Relaxed structures: C2/m NbSb2(20-1) on Fddd TiSi2(111)

5 cells of NbSb2(20-1) on 6 of TiSi2(111), with [1-52] along [3-2-1]; the film is strained by +1.1% and −0.1% in the plane and +0.0% along its normal. The learned potential PET-MAD placed the film on the substrate, for up to three pairs of terminations. DFT then relaxed up to 6 Å on each side of the interface, with the rest of the substrate held and the rest of the film rigid, and the same atoms of each slab alone.

The interface (30 Nb, 60 Sb, 96 Si and 48 Ti atoms), relaxed in r2SCAN+rVV10:
234
Lattice="10.7125 4.729 0 -7.1139 9.4581 0 0 0 43.2" pbc="T T F"
Si -1.162 3.969 7.264
Si 3.594 3.969 7.264
Si 8.351 3.969 7.264
Si -4.719 8.698 7.264
Si 0.037 8.698 7.264
Si 4.794 8.698 7.264
Si 0.135 2.034 7.842
Si -3.422 6.763 7.842
Si 1.334 6.763 7.842
Si 6.091 6.763 7.842
Si -2.223 11.492 7.842
Si 2.534 11.492 7.842
Ti 1.261 4.31 8.187
Ti 6.018 4.31 8.187
Ti -2.296 9.039 8.187
Ti 2.461 9.039 8.187
Ti 7.217 9.039 8.187
Ti 3.66 13.768 8.187
Ti 2.436 1.538 8.987
Ti -1.121 6.267 8.987
Ti 3.636 6.267 8.987
Ti 8.392 6.267 8.987
Ti 0.079 10.996 8.987
Ti 4.835 10.996 8.987
Si -1.075 3.755 9.598
Si 3.681 3.755 9.598
Si 8.438 3.755 9.598
Si -4.632 8.484 9.598
Si 0.124 8.484 9.598
Si 4.881 8.484 9.598
Si 0.089 0.939 10.329
Si -3.468 5.668 10.329
Si 1.288 5.668 10.329
Si 6.045 5.668 10.329
Si -2.269 10.397 10.329
Si 2.488 10.397 10.329
Si 1.218 3.168 10.601
Si 5.975 3.168 10.601
Si -2.339 7.897 10.601
Si 2.418 7.897 10.601
Si 7.174 7.897 10.601
Si 3.617 12.626 10.601
Si -1.183 5.144 11.575
Si 3.574 5.144 11.575
Si 8.33 5.144 11.575
Si -4.74 9.873 11.575
Si 0.017 9.873 11.575
Si 4.773 9.873 11.575
Ti -1.125 2.582 11.885
Ti 3.631 2.582 11.885
Ti -4.682 7.311 11.885
Ti 0.074 7.311 11.885
Ti 4.831 7.311 11.885
Ti 1.274 12.04 11.885
Ti 1.241 4.511 12.792
Ti 5.998 4.511 12.792
Ti -2.316 9.24 12.792
Ti 2.441 9.24 12.792
Ti 7.197 9.24 12.792
Ti 3.64 13.969 12.792
Si 1.262 1.989 13.116
Si -2.295 6.718 13.116
Si 2.461 6.718 13.116
Si 7.218 6.718 13.116
Si -1.096 11.447 13.116
Si 3.661 11.447 13.116
Si -1.116 3.903 14.045
Si 3.64 3.903 14.045
Si 8.397 3.903 14.045
Si -4.673 8.632 14.045
Si 0.083 8.632 14.045
Si 4.84 8.632 14.045
Si 0.021 6.131 14.326
Si 4.777 6.131 14.326
Si 9.534 6.131 14.326
Si -3.536 10.86 14.326
Si 1.22 10.86 14.326
Si 5.977 10.86 14.326
Si 1.2 3.315 15.255
Si 5.956 3.315 15.255
Si -2.357 8.044 15.255
Si 2.399 8.044 15.255
Si 7.156 8.044 15.255
Si 3.599 12.773 15.255
Ti 1.22 0.793 15.579
Ti -2.337 5.522 15.579
Ti 2.42 5.522 15.579
Ti 7.176 5.522 15.579
Ti -1.137 10.251 15.579
Ti 3.619 10.251 15.579
Ti -1.174 2.712 16.532
Ti 3.586 2.712 16.495
Ti -4.724 7.423 16.524
Ti 0.037 7.427 16.512
Ti 4.8 7.433 16.504
Ti 1.23 12.174 16.516
Si -3.502 9.621 16.748
Si 0.056 4.904 16.809
Si 4.813 4.913 16.811
Si 9.569 4.935 16.81
Si 1.259 9.631 16.804
Si 6.03 9.632 16.839
Si 2.469 6.845 17.747
Si -1.11 11.576 17.744
Si 3.641 11.562 17.735
Si 1.22 2.165 17.803
Si -2.322 6.84 17.769
Si 7.202 6.856 17.766
Si 2.387 4.372 17.987
Si 7.089 4.389 18.01
Si -5.979 9.088 17.979
Si -1.175 9.079 18.024
Si 3.595 9.054 18.02
Si -2.373 4.351 18.077
Si -3.486 10.954 18.788
Si 0.034 6.205 18.929
Si 1.238 10.927 18.941
Si 4.805 6.239 19
Si 5.983 10.89 19.024
Si 9.532 6.257 19.066
Ti 2.323 13.19 19.191
Ti 4.757 3.732 19.277
Ti 1.229 8.412 19.319
Ti 5.989 8.424 19.322
Ti -3.564 8.468 19.276
Ti 0.026 3.764 19.557
Ti 1.199 0.875 20.213
Ti 2.412 5.632 20.179
Ti 3.536 10.352 20.175
Si 4.612 12.566 20.157
Si 2.41 3.112 20.267
Ti -2.408 5.648 20.297
Ti 7.062 5.631 20.303
Ti -1.142 10.297 20.263
Si 0.005 12.567 20.266
Si -1.18 7.848 20.399
Si 3.695 7.831 20.449
Si 8.322 7.838 20.459
Si -3.516 10.522 21.107
Si 1.344 9.987 21.306
Si 0.278 6.016 21.423
Si 4.504 5.123 21.545
Si 2.674 13.549 21.54
Si -4.138 7.808 21.566
Sb 0.168 3.858 22.934
Sb -3.306 5.18 22.917
Sb 8.319 6.256 22.956
Sb 4.837 7.439 23.016
Sb 3.916 10.939 22.95
Sb 0.321 11.836 23.008
Sb 3.801 3.02 23.081
Sb -2.027 9.172 23.075
Sb -5.83 10.002 23.09
Sb 1.347 8.189 23.193
Nb 2.593 5.683 23.68
Nb 6.002 4.841 23.76
Nb -0.96 6.578 23.79
Nb -4.474 7.642 24.024
Nb 2.606 13.281 24.023
Nb 1.836 2.86 25.05
Nb -1.77 3.762 25.006
Nb 5.446 9.524 25.01
Nb 1.903 10.44 25.077
Nb -1.642 11.379 25.067
Sb -0.462 1.331 25.641
Sb 6.633 6.97 25.57
Sb 3.165 7.892 25.579
Sb -0.387 8.843 25.615
Sb -3.948 9.866 25.657
Sb 4.139 4.428 25.942
Sb 0.577 5.317 25.904
Sb 7.694 3.469 26.012
Sb -2.937 6.255 26
Sb 4.19 11.95 26.049
Sb 1.903 3.055 27.991
Sb -1.662 4.001 27.991
Sb 5.485 9.676 27.991
Sb 1.92 10.621 27.991
Sb -1.645 11.567 27.991
Sb 10.068 5.206 28.31
Sb 6.503 6.151 28.31
Sb 2.938 7.097 28.31
Sb -0.628 8.043 28.31
Sb -4.193 8.989 28.31
Nb 7.768 3.647 28.936
Nb 4.203 4.593 28.936
Nb 0.637 5.539 28.936
Nb -2.928 6.485 28.936
Nb 4.219 12.16 28.936
Nb 3.476 1.747 30.094
Nb -0.09 2.693 30.094
Nb 7.058 8.368 30.094
Nb 3.492 9.313 30.094
Nb -0.073 10.259 30.094
Sb 8.321 5.867 30.723
Sb 4.756 6.813 30.723
Sb 1.191 7.759 30.723
Sb -2.375 8.705 30.723
Sb -5.94 9.651 30.723
Sb 5.776 3.286 31.044
Sb 2.211 4.232 31.044
Sb -1.354 5.178 31.044
Sb 5.793 10.853 31.044
Sb 2.228 11.799 31.044
Sb 3.519 1.918 33.02
Sb -0.046 2.863 33.02
Sb 7.101 8.538 33.02
Sb 3.536 9.484 33.02
Sb -0.029 10.43 33.02
Sb 8.12 5 33.406
Sb 4.554 5.946 33.406
Sb 0.989 6.892 33.406
Sb -2.576 7.838 33.406
Sb -6.141 8.784 33.406
Nb 5.816 3.456 33.95
Nb 2.251 4.402 33.95
Nb -1.315 5.348 33.95
Nb 5.832 11.023 33.95
Nb 2.267 11.969 33.95
Nb 1.536 1.581 35.045
Nb 8.683 7.256 35.045
Nb 5.118 8.202 35.045
Nb 1.553 9.148 35.045
Nb -2.013 10.093 35.045
Sb 9.941 4.749 35.854
Sb 6.376 5.695 35.854
Sb 2.811 6.64 35.854
Sb -0.754 7.586 35.854
Sb -4.32 8.532 35.854
Sb 3.812 3.046 36.095
Sb 0.247 3.991 36.095
Sb -3.318 4.937 36.095
Sb 3.829 10.612 36.095
Sb 0.264 11.558 36.095

The strained slab of C2/m NbSb2(20-1) alone (30 Nb and 60 Sb atoms), relaxed in r2SCAN+rVV10:
90
Lattice="10.7125 4.729 0 -7.1139 9.4581 0 0 0 26.88" pbc="T T F"
Sb 3.895 3.214 6.881
Sb 0.33 4.16 6.881
Sb -3.235 5.105 6.881
Sb 3.912 10.78 6.881
Sb 0.347 11.726 6.881
Sb 8.482 6.245 7.015
Sb 4.916 7.191 7.015
Sb 1.351 8.136 7.015
Sb -2.214 9.082 7.015
Sb -5.779 10.028 7.015
Nb 6.178 4.687 7.852
Nb 2.612 5.633 7.852
Nb -0.953 6.579 7.852
Nb -4.518 7.524 7.852
Nb 2.629 13.199 7.852
Nb 1.902 2.857 8.971
Nb -1.663 3.803 8.971
Nb 5.484 9.478 8.971
Nb 1.919 10.423 8.971
Nb -1.647 11.369 8.971
Sb -0.404 1.285 9.483
Sb 6.743 6.96 9.483
Sb 3.178 7.905 9.483
Sb -0.387 8.851 9.483
Sb -3.952 9.797 9.483
Sb 7.762 3.43 9.922
Sb 4.197 4.376 9.922
Sb 0.632 5.321 9.922
Sb -2.934 6.267 9.922
Sb 4.214 11.942 9.922
Sb 1.942 3.04 11.917
Sb -1.623 3.985 11.917
Sb 5.524 9.66 11.917
Sb 1.959 10.606 11.917
Sb -1.607 11.552 11.917
Sb 10.107 5.19 12.236
Sb 6.542 6.136 12.236
Sb 2.976 7.082 12.236
Sb -0.589 8.028 12.236
Sb -4.154 8.973 12.236
Nb 7.806 3.632 12.863
Nb 4.241 4.578 12.863
Nb 0.676 5.524 12.863
Nb -2.889 6.469 12.863
Nb 4.258 12.144 12.863
Nb 3.514 1.732 14.02
Nb -0.051 2.677 14.02
Nb 7.096 8.352 14.02
Nb 3.531 9.298 14.02
Nb -0.034 10.244 14.02
Sb 8.36 5.852 14.649
Sb 4.795 6.798 14.649
Sb 1.229 7.744 14.649
Sb -2.336 8.69 14.649
Sb -5.901 9.635 14.649
Sb 5.815 3.271 14.97
Sb 2.25 4.217 14.97
Sb -1.316 5.162 14.97
Sb 5.832 10.837 14.97
Sb 2.266 11.783 14.97
Sb 3.558 1.902 16.946
Sb -0.008 2.848 16.946
Sb 7.14 8.523 16.946
Sb 3.574 9.469 16.946
Sb 0.009 10.415 16.946
Sb 8.158 4.985 17.333
Sb 4.593 5.931 17.333
Sb 1.028 6.877 17.333
Sb -2.538 7.822 17.333
Sb -6.103 8.768 17.333
Nb 5.854 3.441 17.877
Nb 2.289 4.387 17.877
Nb -1.276 5.332 17.877
Nb 5.871 11.007 17.877
Nb 2.306 11.953 17.877
Nb 1.574 1.566 18.972
Nb 8.722 7.241 18.972
Nb 5.156 8.187 18.972
Nb 1.591 9.132 18.972
Nb -1.974 10.078 18.972
Sb 9.98 4.734 19.78
Sb 6.415 5.679 19.78
Sb 2.85 6.625 19.78
Sb -0.716 7.571 19.78
Sb -4.281 8.517 19.78
Sb 3.851 3.03 20.021
Sb 0.285 3.976 20.021
Sb -3.28 4.922 20.021
Sb 3.867 10.597 20.021
Sb 0.302 11.543 20.021
